Relaxed structures: Ag2CdSiS4

In Ag2CdSiS4, one Cd atom in 4 was replaced by Na or Tl. All runs used one cell of 32 atoms, in which the atoms and the lattice relaxed.

Ag2CdSiS4 (Pmn21), relaxed in r2SCAN+D3(BJ):
{"group": "Pmn2_1", "cell": {"a": 7.582, "b": 7.005, "c": 6.576}, "sites": [["Ag", "4b", 0.2382, 0.8257, 0.9993], ["Cd", "2a", 0, 0.6365, 0.5201], ["S", "2a", 0, 0.3174, 0.6946], ["S", "2a", 0, 0.6043, 0.134], ["S", "4b", 0.2273, 0.1698, 0.1207], ["Si", "2a", 0, 0.3219, 0.0173]]}

Na substituting for Cd in Ag2CdSiS4 (Pmn21), 1 in 4, relaxed in r2SCAN:
32
Lattice="0 -7.0311 -6.6249 0 7.0183 -6.6114 7.6891 -0.0064 -6.6182" pbc="T T T"
Ag 5.682 1.243 -16.523
S 5.68 -1.236 -15.779
Ag 1.827 -1.263 -13.213
Ag 5.824 -1.263 -13.239
Cd 3.844 2.542 -13.078
S 5.956 -5.825 -12.454
S 1.733 1.2 -12.447
S 5.932 1.169 -12.419
S 3.837 -2.221 -11.924
S 3.852 4.804 -11.918
Ag 2.007 1.249 -9.905
Ag 5.56 1.244 -9.913
Cd 0 -2.678 -9.83
Si 3.814 -2.2 -9.778
Si 3.875 4.825 -9.772
S 2.009 -1.23 -9.161
S 5.469 -1.127 -9.077
S 2.22 5.898 -9.07
S 3.872 -4.209 -9.029
S 3.817 2.816 -9.022
S 0 2.127 -8.618
Si 0 -4.773 -6.579
Ag 1.865 -1.256 -6.621
Ag 5.862 -1.257 -6.595
Si 0 2.183 -6.529
Cd 3.845 2.548 -6.46
S 0 -2.792 -5.896
S 1.757 1.176 -5.8
S 0 4.194 -5.771
Ag 2.129 1.251 -3.295
Na 0 -2.479 -3.201
S 0 2.08 -2.087

Na substituting for Cd in Ag2CdSiS4 (Pmn21), 1 in 4, relaxed in PBEsol:
32
Lattice="0 -6.8986 -6.5565 0 6.887 -6.5442 7.6627 -0.0058 -6.5504" pbc="T T T"
Ag 5.676 1.226 -16.363
S 5.671 -1.196 -15.598
Ag 5.782 -1.25 -13.106
Ag 1.843 -1.247 -13.072
Cd 3.83 2.484 -12.951
S 5.927 -5.729 -12.306
S 5.901 1.132 -12.276
S 1.736 1.164 -12.3
S 3.825 -2.159 -11.825
S 3.837 4.734 -11.819
Ag 1.986 1.232 -9.813
Ag 5.576 1.239 -9.821
Cd 0 -2.613 -9.74
Si 3.799 -2.161 -9.671
Si 3.864 4.731 -9.665
S 1.991 -1.19 -9.047
S 5.45 -1.084 -8.958
S 2.212 5.809 -8.952
S 3.862 -4.184 -8.945
S 3.801 2.709 -8.939
S 0 2.049 -8.556
Ag 1.88 -1.244 -6.555
Si 0 -4.676 -6.508
Ag 5.819 -1.242 -6.522
Si 0 2.141 -6.462
Cd 3.832 2.489 -6.4
S 0 -2.686 -5.841
S 1.762 1.137 -5.725
S 0 4.168 -5.726
Ag 2.087 1.245 -3.271
Na 0 -2.416 -3.157
S 0 2.024 -2.09

Na substituting for Cd in Ag2CdSiS4 (Pmn21), 1 in 4, relaxed in r2SCAN+D3(BJ):
32
Lattice="0 -7.0099 -6.5869 0 6.996 -6.5725 7.6014 -0.0069 -6.5797" pbc="T T T"
Ag 5.59 1.24 -16.433
S 5.625 -1.215 -15.687
Ag 1.776 -1.261 -13.15
Ag 5.767 -1.268 -13.166
Cd 3.803 2.541 -12.989
S 5.877 -5.826 -12.381
S 1.725 1.177 -12.374
S 5.854 1.144 -12.345
S 3.785 -2.203 -11.862
S 3.817 4.8 -11.854
Ag 2.012 1.246 -9.853
Ag 5.468 1.254 -9.858
Cd 0 -2.681 -9.766
Si 3.776 -2.175 -9.723
Si 3.826 4.828 -9.716
S 1.976 -1.208 -9.107
S 3.833 -4.173 -8.963
S 5.433 -1.107 -9.035
S 3.768 2.83 -8.956
S 2.169 5.896 -9.028
S 0 2.103 -8.576
Ag 1.834 -1.261 -6.586
Ag 5.825 -1.255 -6.571
Si 0 -4.771 -6.538
Si 0 2.158 -6.492
Cd 3.799 2.548 -6.409
S 0 -2.801 -5.842
S 1.747 1.151 -5.765
S 0 4.16 -5.73
Ag 2.133 1.261 -3.279
Na 0 -2.499 -3.175
S 0 2.063 -2.078

Tl substituting for Cd in Ag2CdSiS4 (Pmn21), 1 in 4, spin-polarized, relaxed in r2SCAN:
32
Lattice="0 -7.0205 -6.661 0 6.9774 -6.6154 7.7906 -0.0215 -6.6382" pbc="T T T"
Ag 5.803 1.179 -16.597
S 5.75 -1.3 -15.843
Ag 5.859 -1.246 -13.314
Ag 1.907 -1.302 -13.207
Cd 3.886 2.472 -13.111
S 6.051 -5.833 -12.5
S 1.74 1.166 -12.477
S 6.034 1.156 -12.457
S 3.929 -2.284 -11.951
S 3.861 4.715 -11.928
Ag 1.988 1.2 -9.959
Ag 5.667 1.259 -9.977
Cd 0 -2.697 -9.865
Si 3.83 -2.276 -9.817
Si 3.961 4.723 -9.795
S 2.04 -1.278 -9.205
S 3.944 -4.264 -9.054
S 5.424 -1.099 -9.041
S 3.846 2.735 -9.031
S 2.366 5.9 -9.018
S 0 2.126 -8.629
Ag 1.932 -1.225 -6.676
Si 0 -4.793 -6.617
Ag 5.883 -1.28 -6.569
Si 0 2.209 -6.514
Cd 3.904 2.493 -6.473
S 0 -2.769 -6.006
S 1.757 1.177 -5.818
S 0 4.211 -5.774
Ag 2.123 1.281 -3.338
Tl 0 -2.37 -3.231
S 0 2.056 -2.086

Tl substituting for Cd in Ag2CdSiS4 (Pmn21), 1 in 4, spin-polarized, relaxed in PBEsol:
32
Lattice="0 -6.8799 -6.5768 0 6.8495 -6.5442 7.7648 -0.0152 -6.5605" pbc="T T T"
Ag 5.792 1.183 -16.41
S 5.73 -1.234 -15.627
Ag 1.901 -1.272 -13.064
Ag 5.831 -1.236 -13.145
Cd 3.876 2.425 -12.971
S 6.02 -5.724 -12.334
S 1.745 1.141 -12.317
S 6.001 1.125 -12.295
S 3.901 -2.203 -11.845
S 3.864 4.662 -11.829
Ag 5.684 1.255 -9.856
Ag 1.973 1.198 -9.849
Cd 0 -2.599 -9.748
Si 3.818 -2.225 -9.703
Si 3.947 4.639 -9.687
S 2.035 -1.218 -9.067
S 3.931 -4.228 -8.963
S 5.425 -1.058 -8.926
S 3.834 2.636 -8.947
S 2.34 5.807 -8.91
S 0 2.045 -8.555
Ag 1.934 -1.221 -6.584
Si 0 -4.687 -6.528
Ag 5.864 -1.257 -6.504
Si 0 2.166 -6.434
Cd 3.888 2.44 -6.411
S 0 -2.657 -5.914
S 1.764 1.141 -5.734
S 0 4.184 -5.717
Ag 2.081 1.271 -3.296
Tl 0 -2.329 -3.166
S 0 2.017 -2.087

Tl substituting for Cd in Ag2CdSiS4 (Pmn21), 1 in 4, spin-polarized, relaxed in r2SCAN+D3(BJ):
32
Lattice="0 -6.9784 -6.6339 0 6.9276 -6.58 7.7277 -0.0254 -6.607" pbc="T T T"
Ag 5.749 1.171 -16.517
S 5.715 -1.291 -15.775
Ag 5.814 -1.249 -13.267
Ag 1.888 -1.31 -13.145
Cd 3.851 2.446 -13.041
S 5.996 -5.818 -12.436
S 1.732 1.135 -12.409
S 5.981 1.128 -12.402
S 3.905 -2.272 -11.896
S 3.823 4.681 -11.869
Ag 1.979 1.197 -9.91
Ag 5.611 1.255 -9.945
Cd 0 -2.704 -9.812
Si 3.799 -2.26 -9.77
Si 3.929 4.693 -9.743
S 2.013 -1.266 -9.168
S 3.912 -4.24 -9.003
S 5.384 -1.084 -8.991
S 3.816 2.713 -8.976
S 2.343 5.869 -8.964
S 0 2.123 -8.596
Ag 1.914 -1.224 -6.66
Si 0 -4.779 -6.586
Ag 5.84 -1.285 -6.538
Si 0 2.188 -6.487
Cd 3.876 2.471 -6.434
S 0 -2.76 -5.981
S 1.747 1.153 -5.795
S 0 4.178 -5.734
Ag 2.116 1.28 -3.338
Tl 0 -2.333 -3.226
S 0 2.015 -2.074

Tl substituting for Cd in Ag2CdSiS4 (Pmn21), 1 in 4, spin-polarized, relaxed in HSE06:
32
Lattice="0 -7.0626 -6.6562 0 7.0325 -6.6247 7.8261 -0.015 -6.6404" pbc="T T T"
Ag 5.834 1.182 -16.595
S 5.755 -1.31 -15.845
Ag 5.889 -1.226 -13.295
Ag 1.926 -1.268 -13.196
Cd 3.907 2.511 -13.138
S 6.082 -5.83 -12.511
S 1.744 1.218 -12.495
S 6.065 1.205 -12.469
S 3.94 -2.301 -11.961
S 3.886 4.747 -11.945
Ag 1.993 1.197 -9.955
Ag 5.73 1.24 -9.956
Cd 0 -2.671 -9.872
Si 3.85 -2.302 -9.827
Si 3.976 4.745 -9.811
S 2.071 -1.295 -9.204
S 3.949 -4.292 -9.073
S 5.468 -1.147 -9.065
S 3.877 2.755 -9.057
S 2.359 5.9 -9.05
S 0 2.155 -8.633
Ag 1.937 -1.211 -6.654
Si 0 -4.795 -6.61
Ag 5.9 -1.253 -6.556
Si 0 2.245 -6.514
Cd 3.919 2.526 -6.497
S 0 -2.778 -5.973
S 1.761 1.22 -5.828
S 0 4.25 -5.788
Ag 2.096 1.255 -3.316
Tl 0 -2.423 -3.213
S 0 2.129 -2.083
